Relaxed crystal structures

Y11GaW12O48 (P1), relaxed in r2SCAN+U:
{"group": "P1", "cell": {"a": 9.61, "b": 11.032, "c": 9.549, "alpha": 91.3, "beta": 92.79, "gamma": 64.12}, "sites": [["Ga", "1a", 0.1703, 0.1645, 0.255], ["Y", "1a", 0.4713, 0.0035, 0.4684], ["Y", "1a", 0.5206, 0.0003, 0.0275], ["Y", "1a", 0.0249, 0.0001, 0.5193], ["Y", "1a", 0.8625, 0.3293, 0.0291], ["Y", "1a", 0.1857, 0.6702, 0.0245], ["Y", "1a", 0.3502, 0.3304, 0.5148], ["Y", "1a", 0.6869, 0.6674, 0.5206], ["Y", "1a", 0.3084, 0.3337, 0.972], ["Y", "1a", 0.642, 0.6653, 0.9739], ["Y", "1a", 0.8122, 0.3333, 0.472], ["Y", "1a", 0.1428, 0.6668, 0.4761], ["W", "1a", 0.9909, 0.0042, 0.9945], ["W", "1a", 0.3289, 0.8413, 0.2514], ["W", "1a", 0.6673, 0.1642, 0.7468], ["W", "1a", 0.8278, 0.8402, 0.7471], ["W", "1a", 0.1621, 0.1689, 0.7526], ["W", "1a", 0.3295, 0.8309, 0.7556], ["W", "1a", 0.6674, 0.1705, 0.2437], ["W", "1a", 0.8388, 0.8256, 0.2452], ["W", "1a", 1.0046, 0.4871, 0.2452], ["W", "1a", 0.4952, 0.505, 0.2467], ["W", "1a", 0.5037, 0.4966, 0.7499], ["W", "1a", 0.998, 0.5035, 0.7517], ["O", "1a", 0.8469, -0.0021, 0.6672], ["O", "1a", 0.3553, -0.0041, 0.1805], ["O", "1a", 0.6672, 0.003, 0.8459], ["O", "1a", 0.1764, -0.0014, 0.3514], ["O", "1a", 0.1347, -0.0028, 0.834], ["O", "1a", 0.6496, -0.0018, 0.3052], ["O", "1a", 0.8374, 0.0025, 0.132], ["O", "1a", 0.3099, 0.0013, 0.6505], ["O", "1a", 0.0406, 0.1252, 0.0949], ["O", "1a", 0.1717, 0.8637, 0.1035], ["O", "1a", 0.5396, 0.1436, 0.6056], ["O", "1a", 0.6775, 0.8574, 0.611], ["O", "1a", 0.8194, 0.1591, 0.8957], ["O", "1a", 0.9766, 0.8464, 0.9015], ["O", "1a", 0.2986, 0.1895, 0.3937], ["O", "1a", 0.4811, 0.8086, 0.3931], ["O", "1a", 0.5189, 0.1914, 0.0999], ["O", "1a", 0.7141, 0.8101, 0.0953], ["O", "1a", 0.0067, 0.1911, 0.6152], ["O", "1a", 0.2018, 0.8092, 0.6122], ["O", "1a", 0.3077, 0.1418, 0.9001], ["O", "1a", 0.4561, 0.8583, 0.8949], ["O", "1a", 0.8209, 0.143, 0.3847], ["O", "1a", 0.9673, 0.8567, 0.3816], ["O", "1a", 0.0058, 0.3422, 0.8542], ["O", "1a", 0.3478, 0.6622, 0.8559], ["O", "1a", 0.5146, 0.3314, 0.3502], ["O", "1a", 0.8396, 0.6745, 0.3516], ["O", "1a", 0.6836, 0.3378, 0.1755], ["O", "1a", 0.0232, 0.6573, 0.1766], ["O", "1a", 0.1923, 0.3286, 0.6882], ["O", "1a", 0.5226, 0.668, 0.6864], ["O", "1a", 0.1496, 0.3349, 0.1393], ["O", "1a", 0.482, 0.6695, 0.1435], ["O", "1a", 0.6639, 0.3296, 0.6504], ["O", "1a", 0.9888, 0.6762, 0.652], ["O", "1a", 0.9754, 0.3252, 0.3074], ["O", "1a", 0.3058, 0.6692, 0.3144], ["O", "1a", 0.4884, 0.3293, 0.8236], ["O", "1a", 0.8173, 0.6688, 0.8241], ["O", "1a", 0.6581, 0.4709, 0.8921], ["O", "1a", 0.1324, 0.5281, 0.8866], ["O", "1a", 0.1394, 0.4791, 0.3976], ["O", "1a", 0.624, 0.5242, 0.3925], ["O", "1a", 0.3675, 0.4773, 0.1077], ["O", "1a", 0.8399, 0.5251, 0.1121], ["O", "1a", 0.8785, 0.4799, 0.6019], ["O", "1a", 0.3541, 0.5196, 0.6072]]}
